Relaxed structures from a DFT study of Si3Ge (P-4m2) with B on 2.08% of the Si sites (7.5×10²⁰ cm⁻³); ordered alloy, periodic array of neutral dopants, site beside 4 Si, at the undoped r2SCAN lattice

They can include metastable forms, forms that only their symmetry keeps from distorting, and reference structures, such as a clean host or a free molecule. Many lattices were held, and may come from another functional.

A doped cell (1 B, 16 Ge and 47 Si atoms), relaxed in r2SCAN on the undoped crystal's lattice:
64
Lattice="0 0 -10.9852 7.7711 7.7711 5.4926 7.7711 -7.7711 -5.4926" pbc="T T T"
Ge 7.771 -7.565 -16.323
B 7.771 -5.828 -15.054
Si 6.044 -5.828 -13.88
Si 9.498 -5.828 -13.88
Si 5.853 -3.926 -12.444
Si 9.689 -3.926 -12.444
Ge 3.913 -3.9 -11.012
Ge 7.771 -3.883 -10.999
Ge 11.629 -3.9 -11.012
Ge 3.884 0.004 -10.978
Ge 7.771 -0.002 -10.983
Ge 11.658 0.004 -10.978
Si 7.771 -5.828 -9.582
Si 3.902 -1.959 -9.583
Si 11.64 -1.959 -9.583
Si 7.771 -1.949 -9.578
Si 3.816 1.943 -9.563
Si 7.771 1.943 -9.578
Si 11.727 1.943 -9.563
Si 5.829 -5.828 -8.222
Si 5.841 -1.966 -8.213
Si 9.701 -1.966 -8.213
Si 5.799 1.943 -8.243
Si 9.743 1.943 -8.243
Si 1.918 0.04 -6.951
Si 13.624 0.04 -6.951
Si 5.825 -0.001 -6.896
Si 9.717 -0.001 -6.896
Si 5.825 3.887 -6.896
Si 9.717 3.887 -6.896
Si 5.872 -3.907 -6.84
Si 9.67 -3.907 -6.84
Ge 3.858 0.014 -5.519
Ge 7.771 -0.025 -5.491
Ge 11.684 0.014 -5.519
Ge 7.771 3.911 -5.491
Ge 7.771 -4.092 -5.338
Si 7.771 -2 -4.105
Si 3.869 -1.926 -4.09
Si 11.673 -1.926 -4.09
Si 3.876 1.943 -4.093
Si 7.771 1.943 -4.096
Si 11.666 1.943 -4.093
Si 7.771 5.885 -4.105
Si 5.83 -1.942 -2.753
Si 9.712 -1.942 -2.753
Si 5.83 5.828 -2.753
Si 9.712 5.828 -2.753
Si 1.93 -1.919 -2.72
Si 13.613 -1.919 -2.72
Si 1.942 1.943 -2.73
Si 5.826 1.943 -2.75
Si 9.716 1.943 -2.75
Si 5.825 -0.002 -1.403
Si 9.717 -0.002 -1.403
Si 5.825 3.888 -1.403
Si 9.717 3.888 -1.403
Si 1.899 0.022 -1.348
Si 13.643 0.022 -1.348
Ge 3.884 3.882 0.008
Ge 7.771 3.887 0.002
Ge 11.658 3.882 0.008
Ge 7.771 7.769 -0.014
Si 7.771 5.835 1.407

A doped cell (1 B, 16 Ge and 47 Si atoms), relaxed in r2SCAN on the undoped crystal's lattice:
64
Lattice="0 0 -10.9852 7.7711 7.7711 5.4926 7.7711 -7.7711 -5.4926" pbc="T T T"
Ge 7.795 -7.72 -16.418
Si 7.99 -5.825 -14.914
Si 5.896 -5.824 -13.744
B 9.713 -5.825 -13.729
Si 9.714 -4.101 -12.543
Si 5.83 -3.884 -12.392
Ge 3.888 -3.879 -10.983
Ge 7.818 -3.906 -11.04
Ge 11.609 -3.906 -11.039
Ge 7.769 0.002 -10.983
Ge 11.659 0.002 -10.982
Ge 3.862 0.051 -10.925
Si 7.77 -5.825 -9.596
Si 7.785 -1.965 -9.607
Si 11.642 -1.965 -9.607
Si 3.883 -1.937 -9.574
Si 7.741 1.947 -9.577
Si 11.687 1.947 -9.577
Si 3.666 1.947 -9.422
Si 5.761 1.947 -8.251
Si 5.836 -5.824 -8.233
Si 9.713 -5.825 -8.236
Si 5.845 -1.956 -8.236
Si 13.582 -1.956 -8.237
Si 1.943 -1.872 -8.222
Si 9.714 -1.947 -8.24
Si 9.714 1.947 -8.243
Si 1.942 0.223 -7.052
Si 5.854 -3.896 -6.866
Si 9.713 -3.881 -6.877
Si 5.826 0.006 -6.899
Si 9.714 0.003 -6.896
Si 13.601 0.006 -6.899
Si 5.826 3.887 -6.899
Si 9.714 3.891 -6.896
Ge 3.887 -3.88 -5.49
Ge 0.047 0.027 -5.548
Ge 3.838 0.027 -5.548
Ge 7.768 0.001 -5.49
Ge 11.66 0.001 -5.49
Ge 7.768 3.892 -5.49
Ge 7.794 -3.929 -5.432
Si 3.871 -1.913 -4.114
Si 7.773 -1.941 -4.081
Si 11.654 -1.941 -4.081
Si 3.886 1.946 -4.103
Si 7.769 1.947 -4.084
Si 11.658 1.946 -4.084
Si 7.773 5.834 -4.081
Si 9.714 -2.006 -2.728
Si 1.943 -1.932 -2.748
Si 5.811 -1.922 -2.744
Si 13.616 -1.922 -2.744
Si 5.82 1.947 -2.74
Si 9.714 1.947 -2.737
Si 1.943 0.002 -1.385
Si 5.802 0.018 -1.374
Si 9.714 -0.026 -1.403
Si 13.626 0.018 -1.373
Si 5.802 3.876 -1.373
Si 9.714 3.919 -1.404
Ge 7.769 3.891 0.002
Ge 3.862 3.842 0.06
Si 7.785 5.858 1.378
